Relaxed structures from a DFT study of the midpoint of the slip by 1/6[11-2] on (111) in a random fcc Cu0.917Ge0.083 alloy

They can include metastable forms and reference structures, such as a clean host or a free molecule. Learned potentials proposed many of the starting structures, and made any amorphous part.

The alloy (Cu66Ge6), relaxed in r2SCAN with the slip held at 50% of its length:
72
Lattice="7.6564 -4.4204 0 0 8.8409 0 -0.638 0.3684 12.5592" pbc="T T T"
Cu 3.151 5.51 1.126
Cu 4.488 -1.123 1.161
Cu 7.055 -1.117 1.204
Cu 0.595 1.112 1.236
Cu 3.141 1.116 1.181
Ge 5.741 1.1 1.197
Cu 1.904 3.325 1.204
Cu 4.428 3.305 1.179
Cu 7.003 3.304 1.217
Cu 0.647 5.527 1.2
Cu 5.756 5.491 1.184
Cu 1.876 7.745 1.181
Cu 3.165 -0.367 3.24
Ge 4.395 6.214 3.168
Cu 7.014 -2.587 3.307
Cu 5.743 -0.373 3.293
Cu 1.905 1.84 3.271
Cu 4.442 1.833 3.272
Cu 7.017 1.838 3.309
Cu 3.166 4.029 3.278
Cu 5.734 4.027 3.286
Cu 0.651 4.054 3.28
Cu 1.877 6.266 3.263
Cu 0.625 8.47 3.278
Cu 3.187 -1.837 5.347
Cu 1.956 0.353 5.3
Cu 0.682 2.596 5.345
Cu 3.218 2.595 5.337
Cu 0.651 6.985 5.347
Ge 5.788 -1.787 5.448
Cu 4.467 0.403 5.358
Cu 7.044 0.393 5.378
Cu 5.747 2.578 5.361
Cu 1.918 4.796 5.372
Cu 4.476 4.79 5.368
Cu 7.032 4.756 5.36
Ge 0.745 1.042 7.375
Cu 3.246 1.114 7.436
Cu 1.954 3.334 7.427
Cu 4.486 3.32 7.434
Cu 7.025 3.283 7.439
Cu 3.193 5.516 7.445
Cu 1.948 7.693 7.435
Cu 4.458 -1.09 7.453
Cu 7.069 -1.086 7.502
Cu 5.76 1.119 7.454
Cu 0.65 5.522 7.451
Cu 5.75 5.498 7.472
Cu 3.195 -0.361 9.522
Cu 5.72 -0.32 9.526
Cu 7.017 1.847 9.529
Cu 1.903 1.87 9.503
Cu 4.471 1.864 9.508
Cu 5.722 4.036 9.549
Cu 0.654 4.082 9.546
Cu 3.193 4.06 9.512
Cu 1.91 6.254 9.509
Cu 4.422 6.269 9.516
Cu 0.618 8.462 9.52
Ge 6.921 -2.52 9.641
Ge 1.939 0.342 11.611
Cu 4.499 0.382 11.59
Cu 7.047 0.376 11.609
Cu 3.168 2.603 11.562
Cu 5.743 2.583 11.601
Cu 1.914 4.783 11.593
Cu 4.439 4.789 11.62
Cu 0.643 6.983 11.596
Cu 3.203 6.98 11.585
Cu 5.702 -1.818 11.673
Cu 0.631 2.594 11.663
Cu 6.989 4.773 11.658

The alloy (Cu66Ge6), relaxed in r2SCAN with the slip held at 50% of its length:
72
Lattice="7.6564 -4.4204 0 0 8.8409 0 0 -0.7367 12.5553" pbc="T T T"
Cu 6.381 -3.698 1.119
Cu 2.532 -1.487 1.129
Cu 5.093 -1.476 1.12
Cu 1.254 0.735 1.146
Cu 3.811 0.741 1.146
Ge 6.377 0.732 1.13
Cu 0.004 2.92 1.136
Cu 5.078 2.939 1.091
Cu 7.645 2.94 1.132
Cu 2.545 2.958 1.126
Cu 1.277 5.149 1.109
Cu 3.786 5.161 1.054
Cu 3.808 -1.455 3.246
Ge 5.021 5.099 3.157
Cu 2.52 5.164 3.245
Cu 6.376 -1.493 3.291
Cu 0.001 0.734 3.275
Cu 2.542 0.737 3.264
Cu 5.096 0.72 3.272
Cu 7.655 0.732 3.274
Cu 3.802 2.902 3.27
Cu 6.368 2.933 3.275
Cu 1.282 2.952 3.256
Cu 1.265 7.379 3.259
Cu 2.592 -0.752 5.295
Cu 1.316 1.494 5.327
Cu 3.855 1.482 5.333
Cu 6.388 1.476 5.348
Cu 1.288 5.882 5.323
Cu 3.83 5.899 5.332
Cu 0.014 8.077 5.338
Ge 6.427 -2.895 5.429
Cu 5.109 -0.702 5.352
Cu 0.026 3.714 5.356
Cu 2.555 3.689 5.352
Cu 5.111 3.678 5.351
Cu 5.098 -2.197 7.441
Ge 1.387 -0.061 7.357
Cu 3.887 0.007 7.43
Cu 6.4 0.015 7.44
Cu 2.589 2.23 7.411
Cu 5.123 2.213 7.424
Cu 1.288 4.416 7.429
Cu 3.829 4.408 7.427
Cu 6.384 4.392 7.449
Cu 0.009 6.6 7.416
Cu 2.587 6.586 7.416
Cu 0.047 2.236 7.483
Cu 3.829 -1.469 9.507
Cu 6.352 -1.427 9.518
Cu 2.548 0.766 9.491
Cu 5.112 0.759 9.498
Cu 6.365 2.934 9.525
Cu 1.288 2.982 9.536
Cu 3.828 2.952 9.5
Cu 2.546 5.149 9.49
Cu 0.001 5.165 9.51
Cu 5.052 5.163 9.505
Cu 1.263 7.355 9.499
Ge 7.56 -3.627 9.596
Cu 6.348 -2.951 11.643
Ge 2.575 -0.742 11.619
Cu 5.12 -0.73 11.579
Cu 1.278 1.499 11.623
Cu 3.818 1.496 11.565
Cu 6.38 1.481 11.577
Cu 0.007 3.69 11.596
Cu 2.548 3.688 11.578
Cu 5.087 3.675 11.594
Cu 7.639 3.662 11.621
Cu 1.282 5.884 11.572
Cu 3.834 5.878 11.58

The alloy (Cu66Ge6), relaxed in r2SCAN with the slip held at 50% of its length:
72
Lattice="7.6564 -4.4204 0 0 8.8409 0 0.638 0.3684 12.5382" pbc="T T T"
Cu 5.095 -1.49 1.12
Cu 7.676 -1.482 1.118
Cu 1.249 0.738 1.125
Cu 3.805 0.739 1.122
Ge 6.374 0.732 1.132
Cu 5.076 2.945 1.105
Cu 7.637 2.943 1.127
Cu 2.543 2.953 1.116
Cu 3.794 5.138 1.09
Cu 6.387 5.147 1.113
Cu 1.28 5.16 1.1
Cu 2.523 7.353 1.11
Cu 7.671 -2.937 3.2
Cu 3.793 -0.754 3.173
Cu 6.379 -0.738 3.216
Cu 2.545 1.463 3.174
Cu 5.082 1.461 3.21
Cu 7.658 1.49 3.223
Cu 3.794 3.639 3.204
Cu 1.294 3.694 3.183
Cu 6.376 3.677 3.208
Ge 5.031 5.836 3.155
Cu 2.505 5.884 3.184
Cu 1.265 8.109 3.184
Cu 4.457 -1.847 5.319
Cu 0.641 0.349 5.313
Cu 3.241 0.355 5.266
Cu 5.756 0.392 5.341
Cu 1.972 2.599 5.305
Cu 4.499 2.586 5.328
Cu 7.018 2.584 5.342
Cu 0.669 4.821 5.342
Cu 3.183 4.791 5.347
Cu 5.745 4.787 5.348
Cu 1.91 6.996 5.311
Ge 7.076 -1.792 5.371
Ge 2.024 1.043 7.319
Cu 7.019 -3.337 7.426
Cu 3.227 -1.15 7.399
Cu 5.739 -1.103 7.412
Cu 4.527 1.106 7.413
Cu 7.039 1.121 7.421
Cu 0.68 3.337 7.438
Cu 3.231 3.335 7.404
Cu 5.761 3.32 7.415
Cu 1.928 5.528 7.419
Cu 4.467 5.512 7.415
Cu 0.643 7.711 7.398
Cu 5.692 -2.574 9.49
Cu 1.901 -0.377 9.465
Cu 4.472 -0.37 9.486
Cu 6.992 -0.319 9.487
Cu 3.189 1.867 9.467
Cu 5.747 1.863 9.479
Cu 7 4.041 9.508
Cu 1.922 4.085 9.508
Cu 4.465 4.057 9.491
Cu 0.637 6.273 9.485
Cu 3.187 6.252 9.479
Ge 0.541 1.904 9.563
Cu 4.458 2.604 11.549
Cu 1.915 6.992 11.543
Cu 4.475 -1.866 11.574
Cu 6.993 -1.839 11.615
Cu 0.618 0.345 11.596
Ge 3.21 0.358 11.581
Cu 5.758 0.37 11.562
Cu 1.917 2.604 11.591
Cu 7.012 2.584 11.556
Cu 0.646 4.803 11.569
Cu 3.189 4.794 11.568
Cu 5.728 4.782 11.587

The alloy (Cu66Ge6), relaxed in r2SCAN with the slip held at 50% of its length:
72
Lattice="7.6564 -4.4204 0 0 8.8409 0 -0.638 0.3684 12.562" pbc="T T T"
Cu 3.785 5.135 1.028
Cu 5.087 -1.478 1.08
Cu 1.247 0.74 1.112
Cu 3.805 0.742 1.107
Ge 6.374 0.732 1.093
Cu 0.014 2.934 1.096
Cu 5.082 2.945 1.066
Cu 2.544 2.953 1.097
Cu 6.386 5.143 1.072
Cu 1.286 5.154 1.081
Cu -0.011 7.359 1.1
Cu 2.528 7.357 1.094
Ge 5.016 5.845 3.068
Cu 3.797 -0.733 3.181
Cu 6.368 -0.729 3.19
Cu -0.005 1.471 3.19
Cu 2.549 1.464 3.165
Cu 5.091 1.473 3.184
Cu 1.288 3.678 3.169
Cu 3.81 3.65 3.167
Cu 6.382 3.665 3.169
Cu 0.006 5.889 3.195
Cu 2.511 5.889 3.166
Cu 1.266 8.103 3.17
Cu 2.587 -0.014 5.243
Cu 1.338 2.209 5.22
Cu 3.855 2.231 5.244
Cu 6.394 2.214 5.249
Cu 0.037 8.811 5.237
Ge 6.406 -2.144 5.319
Cu 5.091 0.049 5.278
Cu 0.021 4.435 5.27
Cu 2.561 4.418 5.256
Cu 5.125 4.424 5.252
Cu 1.285 6.615 5.251
Cu 3.809 6.635 5.268
Cu 4.449 -1.086 7.405
Ge 0.79 1.021 7.355
Cu 3.278 1.108 7.39
Cu 5.769 1.133 7.407
Cu 1.93 3.316 7.382
Cu 4.484 3.327 7.389
Cu 7.035 3.303 7.384
Cu 0.645 5.518 7.405
Cu 3.19 5.5 7.396
Cu 5.727 5.525 7.401
Cu 1.963 7.668 7.394
Cu 7.023 -1.069 7.456
Ge 6.924 -2.526 9.544
Cu 3.191 -0.363 9.481
Cu 5.708 -0.314 9.49
Cu 1.925 1.868 9.474
Cu 4.473 1.873 9.468
Cu 7.017 1.851 9.481
Cu 5.726 4.049 9.484
Cu 0.642 4.079 9.503
Cu 3.187 4.058 9.47
Cu 1.907 6.246 9.467
Cu 4.413 6.271 9.471
Cu 0.632 8.451 9.478
Cu 3.183 2.605 11.542
Cu 5.741 2.591 11.542
Cu 0.645 6.985 11.546
Cu 5.715 -1.84 11.602
Ge 1.933 0.36 11.59
Cu 4.478 0.377 11.553
Cu 7.027 0.381 11.568
Cu 0.637 2.603 11.595
Cu 1.907 4.787 11.551
Cu 4.451 4.781 11.564
Cu 7 4.765 11.591
Cu 3.199 6.976 11.553

The alloy (Cu66Ge6), relaxed in r2SCAN with the slip held at 50% of its length:
72
Lattice="7.6564 -4.4204 0 0 8.8409 0 0 -0.7367 12.5588" pbc="T T T"
Cu 5.078 2.943 1.05
Cu 3.79 5.138 1.024
Cu 6.385 -3.701 1.063
Cu 2.526 -1.482 1.071
Cu 5.091 -1.481 1.07
Cu 1.252 0.739 1.091
Cu 3.801 0.745 1.079
Ge 6.37 0.734 1.081
Cu 0.018 2.934 1.087
Cu 7.64 2.935 1.09
Cu 2.547 2.955 1.082
Cu 1.285 5.154 1.071
Ge 5.029 -2.994 3.07
Cu 1.26 -0.739 3.147
Cu 3.798 -0.728 3.141
Cu 2.543 1.47 3.148
Cu 2.512 5.893 3.148
Cu 6.378 -0.742 3.184
Cu 0.001 1.463 3.173
Cu 5.084 1.468 3.165
Cu 7.655 1.472 3.18
Cu 1.292 3.685 3.155
Cu 3.81 3.655 3.16
Cu 6.372 3.661 3.16
Cu 3.829 -2.206 5.234
Cu 0.014 -0.035 5.236
Cu 2.589 -0.016 5.184
Cu 1.319 2.234 5.212
Cu 3.847 2.224 5.225
Cu 6.379 2.21 5.235
Cu 0.026 4.458 5.245
Cu 1.292 6.62 5.222
Ge 6.43 -2.163 5.34
Cu 5.103 0.033 5.25
Cu 2.56 4.425 5.255
Cu 5.122 4.417 5.259
Ge 1.369 0.712 7.238
Cu 2.579 -1.509 7.315
Cu 5.107 -1.475 7.347
Cu 3.871 0.73 7.318
Cu 6.389 0.744 7.334
Cu 5.119 2.934 7.316
Cu 2.576 2.964 7.328
Cu 3.84 5.14 7.33
Cu 1.302 5.164 7.328
Cu 0.013 7.308 7.296
Cu 6.413 -3.72 7.367
Cu 0.049 3.013 7.364
Cu 2.526 0.772 9.43
Cu 5.099 0.759 9.449
Cu 2.555 5.157 9.45
Cu 3.822 -1.459 9.459
Cu 6.362 -1.435 9.474
Cu 7.649 0.739 9.455
Cu 6.371 2.938 9.458
Cu 1.283 3.004 9.51
Cu 3.831 2.967 9.459
Cu 5.065 5.177 9.466
Cu 1.259 7.323 9.464
Ge 7.58 -3.661 9.558
Cu 5.117 -0.732 11.539
Cu 3.815 1.498 11.511
Cu 6.374 1.482 11.519
Cu 2.555 3.689 11.545
Cu 1.279 5.874 11.536
Cu 3.837 5.874 11.542
Cu 6.354 -2.945 11.594
Ge 2.572 -0.74 11.55
Cu 1.277 1.505 11.577
Cu 0.005 3.698 11.555
Cu 5.092 3.675 11.55
Cu 7.638 3.652 11.585

The alloy (Cu66Ge6), relaxed in r2SCAN with the slip held at 50% of its length:
72
Lattice="7.6564 -4.4204 0 0 8.8409 0 0.638 0.3684 12.5516" pbc="T T T"
Cu 5.081 2.945 1.042
Cu 3.778 5.138 0.999
Cu 6.389 5.138 1.049
Cu 5.094 -1.476 1.058
Cu 7.679 -1.487 1.081
Cu 1.245 0.732 1.087
Cu 3.796 0.748 1.06
Ge 6.372 0.73 1.075
Cu 7.646 2.937 1.066
Cu 2.55 2.958 1.075
Cu 1.287 5.154 1.053
Cu 2.523 7.357 1.055
Ge 5.027 5.846 3.041
Cu 3.796 -0.729 3.124
Cu 2.541 1.472 3.134
Cu 5.08 1.468 3.148
Cu 1.292 3.684 3.15
Cu 3.812 3.657 3.145
Cu 6.379 3.659 3.142
Cu 2.512 5.892 3.131
Cu 1.258 8.099 3.141
Cu 7.658 -2.954 3.163
Cu 6.378 -0.74 3.173
Cu 7.657 1.47 3.168
Cu 2.59 -0.013 5.17
Cu 5.102 0.035 5.235
Cu 7.682 0.026 5.246
Cu 1.317 2.226 5.213
Cu 3.85 2.226 5.206
Cu 6.384 2.209 5.221
Cu 2.557 4.425 5.238
Cu 5.121 4.42 5.23
Cu 7.67 4.39 5.221
Cu 1.29 6.618 5.21
Cu 3.829 6.635 5.214
Ge 6.43 -2.156 5.323
Ge 1.386 0.677 7.242
Cu 5.099 -1.459 7.328
Cu 3.882 0.748 7.308
Cu 6.401 0.747 7.323
Cu 7.657 2.911 7.288
Cu 2.586 2.962 7.3
Cu 5.122 2.951 7.288
Cu 3.829 5.148 7.299
Cu 6.387 5.13 7.342
Cu 1.289 5.154 7.313
Cu 2.587 7.328 7.297
Cu 7.715 -1.452 7.378
Cu 3.824 -0.721 9.389
Cu 6.371 -0.701 9.403
Cu 2.553 1.501 9.395
Cu 5.131 1.497 9.363
Cu 7.67 1.48 9.399
Cu 1.308 3.723 9.433
Cu 3.827 3.693 9.361
Cu 6.342 3.666 9.405
Cu 2.545 5.905 9.366
Cu 5.04 5.897 9.384
Cu 1.235 8.094 9.359
Ge 7.557 -2.911 9.486
Cu 4.471 -1.856 11.525
Cu 0.624 0.345 11.545
Ge 3.203 0.372 11.538
Cu 5.755 0.379 11.519
Cu 4.469 2.604 11.494
Cu 7.017 2.584 11.514
Cu 0.644 4.788 11.543
Cu 3.169 4.781 11.492
Cu 5.712 4.783 11.542
Cu 1.91 6.986 11.497
Cu 7.013 -1.829 11.586
Cu 1.928 2.593 11.574

The alloy (Cu66Ge6), relaxed in r2SCAN with the slip held at 50% of its length:
72
Lattice="7.6554 -4.4198 0 0 8.8397 0 -0.638 0.3683 12.5618" pbc="T T T"
Cu 5.756 -3.299 1.208
Cu 4.476 -1.109 1.182
Cu 7.004 -1.109 1.193
Cu 0.63 1.1 1.163
Cu 3.201 1.071 1.161
Cu 5.717 1.1 1.212
Cu 1.949 3.287 1.155
Cu 4.47 3.327 1.191
Cu 3.248 5.523 1.172
Cu 1.923 7.721 1.181
Cu 7.015 3.356 1.261
Ge 0.699 5.494 1.256
Ge 1.919 1.806 3.23
Cu 4.484 -2.57 3.263
Cu 6.997 -2.591 3.28
Cu 3.211 -0.398 3.257
Cu 5.735 -0.382 3.287
Cu 4.478 1.84 3.267
Cu 6.99 1.838 3.284
Cu 0.623 4.028 3.295
Cu 3.215 4.065 3.258
Cu 5.728 4.053 3.289
Cu 1.934 6.276 3.293
Cu 0.613 8.454 3.288
Cu 3.204 -1.834 5.344
Cu 1.868 0.331 5.302
Cu 4.496 0.349 5.337
Cu 3.208 2.591 5.333
Cu 5.739 -1.852 5.36
Cu 6.999 0.358 5.374
Cu 0.596 2.557 5.364
Cu 5.748 2.575 5.35
Ge 1.904 4.814 5.392
Cu 4.477 4.792 5.36
Cu 6.984 4.773 5.376
Cu 0.611 7.008 5.368
Ge 3.095 1.063 7.3
Cu 4.468 -1.126 7.427
Cu 0.582 1.102 7.446
Cu 5.752 1.095 7.441
Cu 1.877 3.328 7.44
Cu 4.472 3.33 7.433
Cu 7.014 3.317 7.443
Cu 5.727 5.53 7.442
Cu 6.992 -1.113 7.459
Cu 0.61 5.537 7.482
Cu 3.195 5.537 7.465
Cu 1.888 7.718 7.455
Cu 4.472 -2.561 9.523
Cu 7.017 -2.576 9.529
Cu 3.191 -0.379 9.525
Cu 5.763 -0.389 9.542
Cu 1.888 1.848 9.514
Ge 4.45 1.849 9.514
Cu 0.639 4.055 9.53
Cu 3.179 4.082 9.52
Cu 5.738 4.096 9.512
Cu 1.921 6.268 9.529
Cu 0.635 8.467 9.533
Cu 7.026 1.842 9.551
Cu 7.03 -4.032 11.609
Cu 3.213 -1.813 11.596
Cu 5.76 -1.831 11.614
Cu 1.911 0.362 11.607
Cu 4.483 0.376 11.62
Cu 0.643 2.567 11.589
Cu 3.159 2.599 11.615
Cu -0.586 4.772 11.634
Cu 1.954 4.783 11.586
Cu 4.452 4.851 11.621
Cu 0.693 6.98 11.602
Ge 5.783 2.659 11.708

The alloy (Cu66Ge6), relaxed in r2SCAN with the slip held at 50% of its length:
72
Lattice="7.6554 -4.4198 0 0 8.8397 0 0 -0.7366 12.5555" pbc="T T T"
Cu 6.39 -3.667 1.12
Cu 2.571 -1.487 1.107
Cu 5.119 -1.491 1.108
Cu 7.652 -1.498 1.103
Cu 1.287 0.747 1.101
Cu 3.838 0.715 1.113
Cu 6.372 0.707 1.145
Cu 2.572 2.941 1.091
Cu 5.105 2.954 1.145
Cu 3.857 5.151 1.127
Ge 1.296 5.137 1.152
Cu 0.031 7.416 1.187
Cu 7.639 -3.695 3.249
Ge 2.553 0.697 3.233
Cu 5.125 5.159 3.249
Cu 3.852 -1.509 3.25
Cu 6.381 -1.478 3.257
Cu 5.114 0.739 3.263
Cu 7.634 0.741 3.273
Cu 1.257 2.924 3.256
Cu 6.367 2.948 3.282
Cu 3.844 2.962 3.251
Cu 2.558 5.159 3.267
Cu 1.261 7.352 3.296
Cu 6.376 -2.959 5.337
Cu 2.514 -0.77 5.3
Cu 5.136 -0.76 5.323
Cu 7.635 -0.744 5.349
Cu 1.23 1.458 5.343
Cu 3.845 1.487 5.33
Cu 6.386 1.469 5.339
Cu 3.839 5.892 5.329
Ge 2.537 3.708 5.358
Cu 5.115 3.684 5.354
Cu 7.623 3.672 5.361
Cu 1.253 5.904 5.358
Ge 3.742 -0.045 7.296
Cu 5.101 -2.234 7.409
Cu 7.626 -2.217 7.433
Cu 1.221 0.003 7.427
Cu 6.389 -0.008 7.422
Cu 2.514 2.223 7.42
Cu 5.111 2.223 7.431
Cu 7.654 2.216 7.426
Cu 3.83 4.427 7.448
Cu 6.363 4.425 7.428
Cu 2.527 6.613 7.44
Cu 1.251 4.431 7.458
Cu 7.652 -3.679 9.507
Cu 3.826 -1.487 9.515
Cu 6.392 -1.497 9.512
Cu 2.532 0.747 9.497
Ge 5.107 0.745 9.518
Cu 1.273 2.947 9.507
Cu 3.807 2.979 9.508
Cu 6.381 2.986 9.503
Cu 0.018 5.158 9.522
Cu 2.552 5.165 9.514
Cu 5.103 5.165 9.504
Cu 1.276 7.372 9.514
Cu 6.39 -2.942 11.581
Cu 2.556 -0.736 11.597
Cu 5.118 -0.748 11.606
Cu 1.286 1.467 11.571
Cu 3.816 1.487 11.595
Cu 0.021 3.665 11.592
Cu 2.568 3.688 11.572
Cu 5.099 3.726 11.601
Cu 1.319 5.907 11.586
Cu 3.853 5.906 11.58
Cu 0.024 8.143 11.59
Ge 6.447 1.549 11.709

The alloy (Cu66Ge6), relaxed in r2SCAN with the slip held at 50% of its length:
72
Lattice="7.6554 -4.4198 0 0 8.8397 0 0.638 0.3683 12.555" pbc="T T T"
Cu 5.114 -1.482 1.076
Cu 7.637 -1.499 1.081
Cu 1.276 0.732 1.091
Cu 3.844 0.717 1.082
Cu 6.367 0.71 1.135
Cu 2.581 2.939 1.076
Cu 5.111 2.962 1.134
Ge 1.304 5.138 1.146
Cu 3.859 5.166 1.108
Cu 6.391 5.163 1.118
Cu 2.569 7.357 1.096
Cu 7.692 2.979 1.185
Cu 3.858 -0.769 3.141
Ge 2.548 1.465 3.134
Cu 7.639 -2.97 3.203
Cu 6.363 -0.758 3.193
Cu 5.111 1.476 3.189
Cu 7.633 1.466 3.223
Cu 1.225 3.657 3.176
Cu 3.843 3.697 3.194
Cu 6.381 3.679 3.213
Cu 2.562 5.897 3.221
Cu 5.136 5.9 3.156
Cu 1.285 8.098 3.238
Cu 3.132 0.33 5.236
Cu 4.471 -1.832 5.296
Cu 7.01 -1.846 5.325
Cu 5.769 0.361 5.296
Cu 1.883 2.552 5.309
Cu 4.51 2.606 5.329
Cu 7.028 2.577 5.33
Cu 0.623 4.767 5.342
Cu 5.753 4.809 5.331
Cu 0.588 0.347 5.374
Ge 3.185 4.799 5.359
Cu 1.883 6.991 5.358
Ge 4.371 1.056 7.254
Cu 7.002 -3.303 7.423
Cu 3.162 -1.119 7.418
Cu 5.739 -1.123 7.389
Cu 1.866 1.103 7.41
Cu 7.026 1.098 7.406
Cu 0.614 3.304 7.414
Cu 3.151 3.32 7.411
Cu 5.755 3.34 7.421
Cu 1.886 5.527 7.449
Cu 4.464 5.537 7.424
Cu 0.636 7.738 7.423
Cu 5.737 -2.569 9.485
Cu 1.915 -0.361 9.502
Cu 4.462 -0.38 9.487
Cu 7.034 -0.394 9.49
Cu 0.639 1.844 9.493
Cu 3.17 1.849 9.484
Ge 5.742 1.85 9.488
Cu 1.912 4.051 9.498
Cu 4.445 4.087 9.492
Cu 7.021 4.093 9.498
Cu 0.655 6.263 9.507
Cu 3.189 6.27 9.495
Cu 4.487 -1.824 11.554
Cu 7.031 -1.843 11.565
Cu 0.664 0.403 11.585
Cu 3.197 0.368 11.585
Cu 5.758 0.357 11.576
Cu 1.927 2.571 11.556
Cu 4.455 2.595 11.573
Cu 0.656 4.769 11.577
Cu 3.205 4.797 11.564
Cu 5.736 4.833 11.59
Cu 1.954 7.013 11.57
Ge 7.081 2.652 11.697

The alloy (Cu66Ge6), relaxed in r2SCAN with the slip held at 50% of its length:
72
Lattice="7.6554 -4.4198 0 0 8.8397 0 -0.638 0.3683 12.5565" pbc="T T T"
Cu 6.394 -3.669 1.106
Cu 2.572 -1.478 1.071
Cu 5.114 -1.484 1.078
Cu 1.276 0.734 1.061
Cu 3.836 0.71 1.071
Cu 6.362 0.711 1.123
Cu -0.01 2.929 1.075
Cu 2.579 2.932 1.074
Cu 5.11 2.962 1.111
Ge 1.303 5.138 1.12
Cu 3.865 5.16 1.094
Cu 0.032 7.398 1.151
Cu 3.858 -0.774 3.149
Ge 2.556 1.446 3.147
Cu 5.123 -2.95 3.165
Cu 6.373 -0.76 3.18
Cu -0.02 1.463 3.175
Cu 5.115 1.463 3.173
Cu 1.249 3.676 3.18
Cu 3.855 3.692 3.179
Cu 6.378 3.682 3.184
Cu -0.032 5.895 3.198
Cu 2.556 5.914 3.179
Cu 1.261 8.092 3.179
Cu 3.835 -2.21 5.238
Cu 2.539 -0.048 5.183
Cu 5.134 -0.032 5.239
Cu 1.224 2.203 5.249
Cu 6.368 -2.221 5.268
Cu 3.862 2.206 5.258
Cu 6.375 2.208 5.259
Cu -0.028 4.423 5.275
Cu 5.118 4.413 5.263
Ge 2.543 4.452 5.268
Cu 1.237 6.649 5.263
Cu -0.028 8.837 5.268
Ge 3.077 1.062 7.261
Cu 4.475 -1.135 7.375
Cu 6.998 -1.108 7.406
Cu 0.566 1.122 7.41
Cu 5.758 1.083 7.379
Cu 1.866 3.346 7.384
Cu 4.486 3.312 7.414
Cu 7.024 3.314 7.393
Cu 0.611 5.547 7.427
Cu 3.186 5.531 7.414
Cu 5.729 5.521 7.404
Cu 1.896 7.723 7.393
Cu 4.462 -2.573 9.473
Cu 7.01 -2.57 9.492
Cu 0.64 -0.36 9.479
Cu 3.19 -0.381 9.471
Cu 5.754 -0.392 9.475
Ge 4.469 1.838 9.472
Cu 7.03 1.843 9.493
Cu 1.893 1.858 9.458
Cu 0.636 4.058 9.483
Cu 3.173 4.082 9.476
Cu 5.748 4.089 9.474
Cu 1.914 6.271 9.478
Cu 3.213 -1.822 11.541
Cu 0.652 2.572 11.539
Cu 1.933 4.794 11.549
Cu 0.68 7.012 11.545
Cu 7.039 -4.018 11.562
Cu 5.751 -1.84 11.557
Cu 7.035 0.35 11.565
Cu 1.918 0.371 11.558
Cu 4.483 0.356 11.57
Cu 3.179 2.594 11.563
Cu 4.463 4.833 11.574
Ge 5.805 2.65 11.675

The alloy (Cu66Ge6), relaxed in r2SCAN with the slip held at 50% of its length:
72
Lattice="7.6554 -4.4198 0 0 8.8397 0 0 -0.7366 12.5606" pbc="T T T"
Cu 1.269 0.733 1.039
Cu 3.836 0.714 1.05
Cu 2.577 2.929 1.043
Cu 6.393 -3.671 1.089
Cu 2.572 -1.472 1.059
Cu 5.116 -1.482 1.068
Cu 7.645 -1.49 1.06
Cu 6.366 0.71 1.107
Cu 5.111 2.959 1.084
Ge 1.309 5.14 1.102
Cu 3.866 5.157 1.079
Cu 0.029 7.397 1.133
Cu 5.123 -2.943 3.145
Cu 3.852 -0.77 3.14
Ge 2.55 1.439 3.112
Cu 3.855 3.693 3.144
Cu 7.636 -2.956 3.159
Cu 1.257 -0.75 3.168
Cu 6.374 -0.756 3.174
Cu 5.119 1.466 3.153
Cu 7.628 1.474 3.177
Cu 1.255 3.672 3.163
Cu 6.373 3.68 3.169
Cu 2.561 5.909 3.165
Cu 3.838 -2.209 5.226
Cu 6.379 -2.226 5.245
Cu 2.513 -0.04 5.185
Cu 5.133 -0.024 5.23
Cu 1.24 2.194 5.237
Cu 3.843 2.232 5.203
Cu 6.383 2.203 5.238
Cu 5.117 4.428 5.233
Cu 7.624 -4.436 5.257
Cu 7.633 -0.011 5.257
Ge 2.536 4.447 5.274
Cu 1.251 6.642 5.253
Ge 3.74 0.746 7.168
Cu 6.373 -3.697 7.335
Cu 2.543 -1.482 7.333
Cu 5.098 -1.523 7.307
Cu 7.631 -1.494 7.333
Cu 1.227 0.728 7.315
Cu 6.373 0.729 7.335
Cu 7.646 2.939 7.324
Cu 2.523 2.961 7.331
Cu 5.105 2.983 7.306
Cu 1.242 5.165 7.362
Cu 3.826 5.162 7.357
Cu 2.559 0.76 9.426
Cu 3.822 -1.53 9.493
Cu 6.384 -1.509 9.467
Cu 0.009 0.749 9.466
Ge 5.093 0.689 9.454
Cu 1.272 2.971 9.465
Cu 3.815 3.02 9.466
Cu 6.375 2.983 9.456
Cu 0.002 5.166 9.487
Cu 2.541 5.176 9.472
Cu 5.112 5.161 9.468
Cu 1.279 7.386 9.455
Cu 2.557 -0.728 11.543
Cu 1.291 1.47 11.515
Cu 3.824 1.498 11.53
Cu 2.563 3.69 11.539
Cu 1.316 5.914 11.535
Cu 0.022 8.136 11.543
Cu 6.394 -2.947 11.551
Cu 5.119 -0.757 11.567
Cu 0.013 3.666 11.553
Cu 5.105 3.727 11.56
Cu 3.851 5.898 11.554
Ge 6.441 1.546 11.651
